Relaxed crystal structures

SrCu(SeO3)2 (C2/c), relaxed in r2SCAN+U:
{"group": "C2/c", "cell": {"a": 7.993, "b": 5.14, "c": 14.936, "beta": 90.4}, "sites": [["Sr", "4e", 0, 0.0541, 0.25], ["Cu", "4a", 0, 0, 0], ["Se", "8f", 0.1459, 0.4972, 0.4067], ["O", "8f", 0.025, 0.2935, 0.0825], ["O", "8f", 0.0491, 0.2061, 0.8954], ["O", "8f", 0.1968, 0.4384, 0.3005]]}

SrCu(SO3)2 (C2/c), relaxed in r2SCAN+U:
{"group": "C2/c", "cell": {"a": 7.731, "b": 4.937, "c": 14.763, "beta": 93.74}, "sites": [["Sr", "4e", 0, 0.0389, 0.25], ["Cu", "4a", 0, 0, 0], ["S", "8f", 0.1494, 0.4933, 0.4043], ["O", "8f", 0.0069, 0.3015, 0.0867], ["O", "8f", 0.0663, 0.2217, 0.8986], ["O", "8f", 0.1969, 0.4469, 0.3073]]}

BaCu(SeO3)2 (C2/c), relaxed in r2SCAN+U:
{"group": "C2/c", "cell": {"a": 8.135, "b": 5.164, "c": 15.843, "beta": 90.8}, "sites": [["Ba", "4e", 0, 0.0237, 0.25], ["Cu", "4a", 0, 0, 0], ["Se", "8f", 0.1395, 0.4946, 0.4096], ["O", "8f", 0.0251, 0.2876, 0.0797], ["O", "8f", 0.0406, 0.2125, 0.9031], ["O", "8f", 0.1826, 0.4543, 0.3073]]}

CaCu(SeO3)2 (C2/c), relaxed in r2SCAN+U:
{"group": "C2/c", "cell": {"a": 7.795, "b": 5.129, "c": 14.191, "beta": 90.29}, "sites": [["Ca", "4e", 0, 0.067, 0.25], ["Cu", "4a", 0, 0, 0], ["Se", "8f", 0.1479, 0.4993, 0.4022], ["O", "8f", 0.0272, 0.2931, 0.0867], ["O", "8f", 0.0481, 0.2041, 0.8883], ["O", "8f", 0.204, 0.4282, 0.2922]]}

SrCu(TeO3)2 (C2/c), relaxed in r2SCAN+U:
{"group": "C2/c", "cell": {"a": 8.223, "b": 5.342, "c": 15.091, "beta": 90.06}, "sites": [["Sr", "4e", 0, 0.0615, 0.25], ["Cu", "4a", 0, 0, 0], ["Te", "8f", 0.1545, 0.5026, 0.4105], ["O", "8f", 0.0314, 0.2924, 0.0772], ["O", "8f", 0.0465, 0.1899, 0.8939], ["O", "8f", 0.1992, 0.4287, 0.2944]]}
